Relaxed structures: Fd-3m YIr2(100) on Pnma Sb2S3(100)

3 cells of YIr2(100) on 2 of Sb2S3(100), with [001] along [010]; the film is strained by +2.2% and −0.4% in the plane and −0.8% along its normal. The learned potential PET-MAD placed the film on the substrate, for up to three pairs of terminations. DFT then relaxed up to 6 Å on each side of the interface, with the rest of the substrate held and the rest of the film rigid, and the same atoms of each slab alone.

The interface (42 Ir, 48 S, 32 Sb and 21 Y atoms), relaxed in r2SCAN+rVV10:
143
Lattice="-7.6777 0 0 -3.8389 -11.2201 0 0 0 50.4" pbc="T T F"
S -10.566 -9.139 7.568
S -6.727 -9.139 7.568
Sb -8.645 -10.792 8.258
Sb -4.806 -10.792 8.258
S -8.645 -6.275 8.309
S -4.806 -6.275 8.309
S -6.722 -1.448 9.385
S -2.883 -1.448 9.385
Sb -6.726 -7.391 9.496
Sb -2.887 -7.391 9.496
Sb -8.642 -3.622 10.246
Sb -4.803 -3.622 10.246
S -8.642 -9.914 10.528
S -4.803 -9.914 10.528
S -6.724 -4.971 11.28
S -2.885 -4.971 11.28
Sb -6.729 -0.419 11.621
Sb -2.89 -0.419 11.621
S -4.805 -2.197 12.297
S -0.966 -2.197 12.297
S -6.718 -7.751 13.299
S -2.879 -7.751 13.299
Sb -8.637 -5.997 13.951
Sb -4.799 -5.997 13.951
S -8.637 -10.539 14.223
S -4.799 -10.539 14.223
S -6.718 -4.241 15.072
S -2.879 -4.241 15.072
Sb -10.557 -9.272 15.316
Sb -6.718 -9.272 15.316
Sb -4.799 -1.948 15.972
Sb -0.96 -1.948 15.972
S -8.637 -6.979 16.217
S -4.799 -6.979 16.217
S -6.718 -0.681 17.066
S -2.879 -0.681 17.066
Sb -6.718 -5.224 17.337
Sb -2.879 -5.224 17.337
S -8.637 -3.47 17.99
S -4.799 -3.47 17.99
S -10.557 -9.08 19.02
S -6.718 -9.08 19.02
Sb -8.637 -10.834 19.673
Sb -4.799 -10.834 19.673
S -8.637 -6.291 19.944
S -4.799 -6.291 19.944
S -6.718 -1.369 20.793
S -2.879 -1.369 20.793
Sb -6.718 -7.558 21.038
Sb -2.879 -7.558 21.038
Sb -8.637 -3.662 21.694
Sb -4.799 -3.662 21.694
S -8.637 -9.851 21.939
S -4.799 -9.851 21.939
S -6.718 -4.929 22.787
S -2.879 -4.929 22.787
Sb -6.718 -0.387 23.059
Sb -2.879 -0.387 23.059
S -4.799 -2.14 23.711
S -0.96 -2.14 23.711
S -6.878 -8.165 24.597
S -10.428 -8.101 24.577
Sb -4.829 -6.729 24.661
S -4.894 -10.667 25.852
S -8.762 -10.778 26.051
Sb -8.807 -5.299 26.724
Sb -10.543 -9.117 26.806
Sb -6.592 -9.015 26.886
Sb -5.798 -1.778 27.036
S -4.918 -7.059 27.093
S -3.067 -4.085 27.632
Sb -0.903 -1.119 27.687
S -6.944 -4.287 27.923
S -8.887 -7.33 28.128
S -4.444 -10.545 29.492
S -5.071 -1.807 29.451
Sb -5.88 -7.089 29.906
Sb -3.547 -4.93 29.894
S -8.948 -10.069 30.483
Y -6.565 -3.862 30.55
S -1.4 -2.709 30.496
Y -2.786 -0.319 30.63
Y -10.043 -7.629 30.739
Ir -3.595 -10.378 31.753
Ir -9.286 -4.817 31.804
Ir -5.414 -1.018 31.778
Ir -3.631 -3.024 31.852
Ir -5.367 -8.397 32.045
Ir -7.328 -6.632 31.993
Y -8.237 -1.875 32.833
Y -8.208 -9.411 32.92
Y -4.486 -5.701 32.857
Ir -5.417 -10.446 33.61
Ir -9.338 -6.651 33.641
Ir -5.54 -2.905 33.592
Ir -3.517 -1.013 33.608
Ir -3.405 -8.607 33.688
Ir -7.407 -4.713 33.67
Y -2.561 -3.797 34.573
Y -6.34 -0.082 34.638
Y -6.361 -7.548 34.696
Ir -7.32 -10.417 35.593
Ir -9.264 -8.461 35.62
Ir -3.505 -6.677 35.572
Ir -5.435 -4.734 35.555
Ir -7.329 -2.912 35.602
Ir -1.62 -1.029 35.561
Y -4.475 -9.445 36.484
Y -8.313 -5.705 36.484
Y -4.474 -1.965 36.484
Ir -9.272 -10.38 37.415
Ir -7.352 -8.509 37.415
Ir -5.433 -6.64 37.415
Ir -3.513 -4.769 37.415
Ir -1.594 -2.9 37.415
Ir -7.352 -1.029 37.415
Y -10.23 -7.58 38.376
Y -6.392 -3.84 38.376
Y -2.553 -0.1 38.376
Ir -11.162 -10.402 39.31
Ir -5.461 -8.493 39.301
Ir -7.323 -6.662 39.31
Ir -9.3 -4.753 39.301
Ir -3.484 -2.922 39.31
Ir -5.461 -1.013 39.301
Y -8.31 -9.451 40.255
Y -4.471 -5.712 40.255
Y -8.31 -1.971 40.255
Ir -5.392 -10.353 41.148
Ir -9.231 -6.613 41.148
Ir -5.392 -2.873 41.148
Ir -3.554 -8.54 41.154
Ir -7.393 -4.801 41.154
Ir -3.554 -1.06 41.154
Y -6.386 -7.581 42.248
Y -2.548 -3.841 42.248
Y -6.386 -0.101 42.248
Ir -7.399 -10.32 42.83
Ir -9.235 -8.562 42.815
Ir -3.56 -6.58 42.83
Ir -5.397 -4.822 42.815
Ir -7.399 -2.84 42.83
Ir -1.558 -1.082 42.815

The strained slab of Fd-3m YIr2(100) alone (42 Ir and 21 Y atoms), relaxed in r2SCAN+rVV10:
63
Lattice="-7.6777 0 0 -3.8389 -11.2201 0 0 0 25.6" pbc="T T F"
Y -2.667 -7.673 6.945
Y -6.262 -3.676 6.931
Y -2.81 -0.332 6.921
Ir -11.182 -10.455 7.81
Ir -5.471 -8.383 7.825
Ir -7.384 -6.77 7.821
Ir -1.651 -4.711 7.816
Ir -3.49 -3.033 7.809
Ir -5.518 -0.922 7.81
Y -8.341 -9.447 8.827
Y -4.504 -5.724 8.826
Y -8.348 -1.976 8.823
Ir -5.492 -10.394 9.511
Ir -7.366 -4.791 9.537
Ir -3.527 -8.541 9.611
Ir -9.329 -6.648 9.579
Ir -5.487 -2.908 9.576
Ir -3.534 -1.055 9.592
Y -6.418 -7.584 10.581
Y -2.582 -3.849 10.591
Y -6.42 -0.104 10.591
Ir -7.376 -10.406 11.485
Ir -9.287 -8.502 11.492
Ir -3.55 -6.665 11.492
Ir -5.461 -4.761 11.485
Ir -7.391 -2.933 11.48
Ir -1.612 -1.015 11.479
Y -4.501 -9.456 12.412
Y -8.339 -5.716 12.412
Y -4.501 -1.976 12.412
Ir -9.298 -10.391 13.343
Ir -7.378 -8.52 13.343
Ir -5.459 -6.651 13.343
Ir -3.54 -4.78 13.343
Ir -1.62 -2.911 13.343
Ir -7.378 -1.04 13.343
Y -10.257 -7.59 14.304
Y -6.418 -3.85 14.304
Y -2.579 -0.11 14.304
Ir -11.188 -10.413 15.239
Ir -5.488 -8.504 15.229
Ir -7.349 -6.673 15.239
Ir -1.649 -4.764 15.229
Ir -3.51 -2.933 15.239
Ir -5.488 -1.024 15.229
Y -8.336 -9.462 16.183
Y -4.497 -5.722 16.183
Y -8.336 -1.982 16.183
Ir -5.418 -10.364 17.076
Ir -3.58 -8.551 17.082
Ir -9.257 -6.623 17.076
Ir -7.419 -4.811 17.082
Ir -5.418 -2.884 17.076
Ir -3.58 -1.071 17.082
Y -6.413 -7.591 18.177
Y -2.574 -3.851 18.177
Y -6.412 -0.111 18.177
Ir -9.261 -8.572 18.743
Ir -5.423 -4.832 18.743
Ir -1.584 -1.092 18.743
Ir -7.425 -10.331 18.758
Ir -3.586 -6.591 18.758
Ir -7.425 -2.851 18.758

The interface (42 Ir, 48 S, 32 Sb and 21 Y atoms), relaxed in r2SCAN+rVV10:
143
Lattice="-7.6777 0 0 -3.8389 -11.2201 0 0 0 50.4" pbc="T T F"
S -10.566 -9.139 7.456
S -6.727 -9.139 7.456
Sb -8.645 -10.792 8.145
Sb -4.806 -10.792 8.145
S -8.645 -6.275 8.196
S -4.806 -6.275 8.196
S -6.722 -1.448 9.272
S -2.883 -1.448 9.272
Sb -6.726 -7.391 9.384
Sb -2.887 -7.391 9.384
Sb -8.642 -3.622 10.133
Sb -4.803 -3.622 10.133
S -8.642 -9.914 10.416
S -4.803 -9.914 10.416
S -6.724 -4.971 11.167
S -2.885 -4.971 11.167
Sb -6.729 -0.419 11.508
Sb -2.89 -0.419 11.508
S -4.805 -2.197 12.184
S -0.966 -2.197 12.184
S -6.718 -7.751 13.186
S -2.879 -7.751 13.186
Sb -8.637 -5.997 13.838
Sb -4.799 -5.997 13.838
S -8.637 -10.539 14.11
S -4.799 -10.539 14.11
S -6.718 -4.241 14.959
S -2.879 -4.241 14.959
Sb -10.557 -9.272 15.204
Sb -6.718 -9.272 15.204
Sb -4.799 -1.948 15.859
Sb -0.96 -1.948 15.859
S -8.637 -6.979 16.104
S -4.799 -6.979 16.104
S -6.718 -0.681 16.953
S -2.879 -0.681 16.953
Sb -6.718 -5.224 17.224
Sb -2.879 -5.224 17.224
S -8.637 -3.47 17.877
S -4.799 -3.47 17.877
S -10.557 -9.08 18.908
S -6.718 -9.08 18.908
Sb -8.637 -10.834 19.56
Sb -4.799 -10.834 19.56
S -8.637 -6.291 19.832
S -4.799 -6.291 19.832
S -6.718 -1.369 20.68
S -2.879 -1.369 20.68
Sb -6.718 -7.558 20.925
Sb -2.879 -7.558 20.925
Sb -8.637 -3.662 21.581
Sb -4.799 -3.662 21.581
S -8.637 -9.851 21.826
S -4.799 -9.851 21.826
S -6.718 -4.929 22.674
S -2.879 -4.929 22.674
Sb -6.718 -0.387 22.946
Sb -2.879 -0.387 22.946
S -4.799 -2.14 23.598
S -0.96 -2.14 23.598
S -6.783 -8.073 24.383
S -3.165 -8.02 24.894
Sb -4.608 -5.854 24.917
Sb -8.269 -6.23 25.225
S -4.83 -10.944 25.91
S -8.512 -10.78 26.149
S -3.009 -4.439 26.275
Sb -6.517 -9.272 26.533
S -6.388 -5.165 26.476
Sb -10.656 -9.365 26.959
S -8.684 -7.371 27.487
Sb -6.596 -2.204 28.064
Sb -2.704 -5.7 28.329
Sb -3.651 -0.895 28.322
S -4.564 -7.362 28.373
S -1.304 -2.874 28.787
S -5.941 -10.452 29.655
S -5.095 -3.371 29.738
Sb -7.36 -6.439 30.271
Ir -5.37 -1.06 30.272
S -10.62 -10.42 30.436
Ir -5.415 -8.193 30.362
Ir -9.239 -4.584 30.365
Y -8.179 -9.474 30.989
Y -0.611 -1.681 30.998
Y -4.279 -5.678 31.175
Ir -5.583 -10.334 32.043
Ir -9.259 -6.741 32.097
Ir -5.474 -2.896 32.154
Ir -3.506 -8.541 32.252
Ir -7.388 -4.716 32.3
Ir -3.562 -1.076 32.279
Y -6.348 -7.548 33.121
Y -2.463 -3.735 33.063
Y -6.312 -0.039 33.102
Ir -7.318 -10.365 33.997
Ir -9.189 -8.538 33.986
Ir -3.478 -6.622 33.979
Ir -5.336 -4.762 33.991
Ir -7.236 -2.813 34.039
Ir -1.425 -0.929 33.95
Y -4.406 -9.413 34.925
Y -8.292 -5.691 34.89
Y -4.399 -1.95 34.932
Ir -9.146 -10.376 35.914
Ir -7.277 -8.486 35.884
Ir -5.352 -6.596 35.892
Ir -3.408 -4.749 35.864
Ir -1.514 -2.862 35.863
Ir -7.304 -0.969 35.89
Y -10.155 -7.547 36.802
Y -6.316 -3.807 36.802
Y -2.477 -0.067 36.802
Ir -11.113 -10.353 37.733
Ir -5.355 -8.483 37.733
Ir -7.274 -6.612 37.733
Ir -9.193 -4.743 37.733
Ir -3.436 -2.873 37.733
Ir -5.355 -1.003 37.733
Y -8.205 -9.386 38.67
Y -4.366 -5.646 38.67
Y -8.205 -1.906 38.67
Ir -5.344 -10.345 39.628
Ir -3.457 -8.486 39.645
Ir -9.183 -6.605 39.628
Ir -7.296 -4.746 39.645
Ir -5.344 -2.865 39.628
Ir -3.457 -1.006 39.645
Y -10.08 -11.199 40.501
Y -6.242 -7.459 40.501
Y -2.403 -3.719 40.501
Ir -7.258 -10.276 41.417
Ir -9.14 -8.478 41.432
Ir -3.419 -6.535 41.417
Ir -5.301 -4.738 41.432
Ir -7.258 -2.796 41.417
Ir -1.462 -0.998 41.432
Y -4.337 -9.336 42.404
Y -8.176 -5.596 42.404
Y -4.337 -1.856 42.404
Ir -7.074 -8.231 42.962
Ir -3.236 -4.491 42.962
Ir -7.074 -0.751 42.962

The strained slab of Fd-3m YIr2(100) alone (42 Ir and 21 Y atoms), relaxed in r2SCAN+rVV10:
63
Lattice="-7.6777 0 0 -3.8389 -11.2201 0 0 0 25.6" pbc="T T F"
Ir -5.538 -8.233 6.667
Ir -1.699 -4.493 6.667
Ir -5.538 -0.753 6.667
Y -8.282 -9.326 7.184
Y -4.443 -5.586 7.184
Y -8.282 -1.846 7.184
Ir -5.366 -10.265 8.217
Ir -3.478 -8.468 8.197
Ir -9.205 -6.524 8.217
Ir -7.317 -4.728 8.197
Ir -5.366 -2.784 8.217
Ir -3.478 -0.988 8.197
Y -10.22 -11.185 9.094
Y -6.381 -7.445 9.094
Y -2.542 -3.705 9.094
Ir -7.288 -10.322 9.967
Ir -9.154 -8.491 9.954
Ir -3.45 -6.582 9.967
Ir -5.315 -4.751 9.954
Ir -7.288 -2.842 9.967
Ir -1.476 -1.011 9.954
Y -4.423 -9.374 10.936
Y -8.262 -5.634 10.936
Y -4.423 -1.894 10.936
Ir -9.176 -10.331 11.891
Ir -7.27 -8.467 11.88
Ir -5.337 -6.591 11.891
Ir -3.431 -4.727 11.88
Ir -1.498 -2.851 11.891
Ir -7.27 -0.987 11.88
Y -10.149 -7.535 12.797
Y -6.311 -3.795 12.797
Y -2.472 -0.055 12.797
Ir -11.108 -10.34 13.728
Ir -5.35 -8.471 13.728
Ir -7.269 -6.6 13.728
Ir -9.188 -4.731 13.728
Ir -3.431 -2.86 13.728
Ir -5.35 -0.991 13.728
Y -8.2 -9.373 14.666
Y -4.361 -5.633 14.666
Y -8.2 -1.893 14.666
Ir -5.339 -10.333 15.623
Ir -3.452 -8.474 15.641
Ir -9.178 -6.593 15.623
Ir -7.291 -4.734 15.641
Ir -5.339 -2.853 15.623
Ir -3.452 -0.994 15.641
Y -10.075 -11.186 16.496
Y -6.237 -7.446 16.496
Y -2.398 -3.706 16.496
Ir -7.253 -10.263 17.412
Ir -9.135 -8.466 17.427
Ir -3.414 -6.523 17.412
Ir -5.296 -4.726 17.427
Ir -7.253 -2.783 17.412
Ir -1.457 -0.986 17.427
Y -4.332 -9.323 18.4
Y -8.171 -5.583 18.4
Y -4.332 -1.843 18.4
Ir -7.069 -8.219 18.957
Ir -3.231 -4.479 18.957
Ir -7.069 -0.739 18.957

The interface (42 Ir, 48 S, 32 Sb and 21 Y atoms), relaxed in r2SCAN+rVV10:
143
Lattice="-7.6777 0 0 -3.8389 -11.2201 0 0 0 50.4" pbc="T T F"
S -10.566 -9.139 7.486
S -6.727 -9.139 7.486
Sb -8.645 -10.792 8.176
Sb -4.806 -10.792 8.176
S -8.645 -6.275 8.227
S -4.806 -6.275 8.227
S -6.722 -1.448 9.303
S -2.883 -1.448 9.303
Sb -6.726 -7.391 9.414
Sb -2.887 -7.391 9.414
Sb -8.642 -3.622 10.164
Sb -4.803 -3.622 10.164
S -8.642 -9.914 10.446
S -4.803 -9.914 10.446
S -6.724 -4.971 11.198
S -2.885 -4.971 11.198
Sb -6.729 -0.419 11.539
Sb -2.89 -0.419 11.539
S -4.805 -2.197 12.214
S -0.966 -2.197 12.214
S -6.718 -7.751 13.216
S -2.879 -7.751 13.216
Sb -8.637 -5.997 13.869
Sb -4.799 -5.997 13.869
S -8.637 -10.539 14.141
S -4.799 -10.539 14.141
S -6.718 -4.241 14.989
S -2.879 -4.241 14.989
Sb -10.557 -9.272 15.234
Sb -6.718 -9.272 15.234
Sb -4.799 -1.948 15.89
Sb -0.96 -1.948 15.89
S -8.637 -6.979 16.134
S -4.799 -6.979 16.134
S -6.718 -0.681 16.983
S -2.879 -0.681 16.983
Sb -6.718 -5.224 17.255
Sb -2.879 -5.224 17.255
S -8.637 -3.47 17.907
S -4.799 -3.47 17.907
S -10.557 -9.08 18.938
S -6.718 -9.08 18.938
Sb -8.637 -10.834 19.59
Sb -4.799 -10.834 19.59
S -8.637 -6.291 19.862
S -4.799 -6.291 19.862
S -6.718 -1.369 20.711
S -2.879 -1.369 20.711
Sb -6.718 -7.558 20.956
Sb -2.879 -7.558 20.956
Sb -8.637 -3.662 21.611
Sb -4.799 -3.662 21.611
S -8.637 -9.851 21.856
S -4.799 -9.851 21.856
S -6.718 -4.929 22.705
S -2.879 -4.929 22.705
Sb -6.718 -0.387 22.976
Sb -2.879 -0.387 22.976
S -4.799 -2.14 23.629
S -0.96 -2.14 23.629
S -6.661 -7.843 24.597
S -2.865 -7.427 24.742
S -8.742 -10.511 25.538
Sb -5.009 -6.208 25.457
S -4.732 -10.664 25.609
Sb -8.874 -5.846 25.843
Sb -6.693 -9.328 26.614
S -6.874 -2.795 26.61
Sb -10.712 -9.25 26.734
S -2.712 -4.353 27.042
Sb -1.375 -2.282 27.537
S -4.849 -7.315 27.642
Sb -5.221 -1.214 27.706
S -8.638 -7.458 27.858
Sb -6.979 -5.679 28.814
S -10.968 -11.067 28.869
S -7.142 -10.89 29.408
S -4.576 -2.93 29.589
S -8.355 -2.824 30.049
Y -8.312 -8.677 30.497
Sb -3.251 -6.218 30.606
Ir -8.472 -4.968 30.927
Ir -10.398 -10.575 30.998
Ir -2.725 -2.971 31.035
Ir -6.348 -6.7 31.061
Ir -4.538 -1.034 31.087
Ir -4.323 -8.557 31.174
Y -1.631 -0.239 31.506
Y -5.762 -3.852 31.767
Ir -6.368 -8.726 32.787
Ir -2.77 -4.833 32.848
Ir -8.391 -10.41 32.908
Ir -8.442 -2.979 32.913
Ir -6.495 -1.1 32.895
Ir -4.615 -6.7 32.999
Y -7.659 -5.976 33.536
Y -3.463 -9.395 33.694
Y -3.585 -2.008 33.69
Ir -6.437 -10.439 34.692
Ir -4.625 -4.746 34.68
Ir -6.496 -2.986 34.718
Ir -0.773 -1.066 34.682
Ir -8.394 -8.578 34.767
Ir -2.63 -6.636 34.767
Y -5.553 -7.607 35.626
Y -1.664 -3.898 35.609
Y -5.538 -0.17 35.616
Ir -4.563 -10.419 36.579
Ir -10.322 -8.549 36.579
Ir -8.402 -6.679 36.579
Ir -6.483 -4.809 36.579
Ir -4.563 -2.939 36.579
Ir -2.644 -1.069 36.579
Y -7.443 -9.485 37.511
Y -3.604 -5.745 37.511
Y -7.443 -2.005 37.511
Ir -10.322 -10.434 38.453
Ir -4.567 -8.533 38.454
Ir -6.483 -6.694 38.453
Ir -8.406 -4.793 38.454
Ir -2.644 -2.954 38.453
Ir -4.567 -1.053 38.454
Y -9.363 -7.617 39.348
Y -5.524 -3.877 39.348
Y -1.686 -0.137 39.348
Ir -8.422 -10.404 40.369
Ir -6.466 -8.574 40.359
Ir -4.584 -6.664 40.369
Ir -2.627 -4.834 40.359
Ir -8.422 -2.924 40.369
Ir -6.466 -1.094 40.359
Y -3.607 -9.486 41.104
Y -7.446 -5.746 41.104
Y -3.607 -2.006 41.104
Ir -6.441 -10.52 42.145
Ir -8.445 -8.448 42.148
Ir -2.602 -6.78 42.145
Ir -4.607 -4.708 42.148
Ir -6.441 -3.039 42.145
Ir -0.768 -0.969 42.148
Y -5.54 -7.624 42.993
Y -1.701 -3.884 42.993
Y -5.54 -0.144 42.993

The strained slab of Fd-3m YIr2(100) alone (42 Ir and 21 Y atoms), relaxed in r2SCAN+rVV10:
63
Lattice="-7.6777 0 0 -3.8389 -11.2201 0 0 0 25.6" pbc="T T F"
Ir -10.449 -10.614 6.915
Ir -4.619 -8.863 6.919
Ir -6.61 -6.874 6.915
Ir -8.458 -5.123 6.919
Ir -2.772 -3.134 6.915
Ir -4.619 -1.383 6.919
Y -9.453 -7.87 7.446
Y -5.614 -4.13 7.446
Y -1.775 -0.389 7.446
Ir -8.456 -10.661 8.601
Ir -6.615 -8.815 8.6
Ir -4.617 -6.921 8.601
Ir -2.776 -5.074 8.6
Ir -8.456 -3.181 8.601
Ir -6.615 -1.335 8.6
Y -3.695 -9.739 9.466
Y -7.534 -5.999 9.466
Y -3.695 -2.259 9.466
Ir -6.522 -10.706 10.385
Ir -8.548 -8.771 10.387
Ir -2.683 -6.966 10.385
Ir -4.709 -5.031 10.387
Ir -6.522 -3.226 10.385
Ir -0.87 -1.291 10.387
Y -5.615 -7.869 11.334
Y -1.776 -4.129 11.334
Y -5.615 -0.389 11.334
Ir -4.655 -10.673 12.3
Ir -10.414 -8.804 12.3
Ir -8.494 -6.933 12.3
Ir -6.575 -5.064 12.3
Ir -4.655 -3.193 12.3
Ir -2.736 -1.324 12.3
Y -7.535 -9.739 13.232
Y -3.696 -5.999 13.232
Y -7.535 -2.259 13.232
Ir -10.414 -10.688 14.174
Ir -4.66 -8.788 14.175
Ir -6.575 -6.948 14.174
Ir -8.498 -5.048 14.175
Ir -2.736 -3.208 14.174
Ir -4.66 -1.308 14.175
Y -9.456 -7.872 15.069
Y -5.617 -4.132 15.069
Y -1.778 -0.392 15.069
Ir -8.515 -10.658 16.09
Ir -6.559 -8.828 16.079
Ir -4.676 -6.918 16.09
Ir -2.72 -5.088 16.079
Ir -8.515 -3.178 16.09
Ir -6.559 -1.348 16.079
Y -3.699 -9.74 16.825
Y -7.538 -6 16.825
Y -3.699 -2.26 16.825
Ir -6.533 -10.774 17.866
Ir -8.538 -8.703 17.869
Ir -2.694 -7.034 17.866
Ir -4.699 -4.963 17.869
Ir -6.533 -3.294 17.866
Ir -0.86 -1.223 17.869
Y -5.632 -7.879 18.714
Y -1.793 -4.138 18.714
Y -5.632 -0.398 18.714
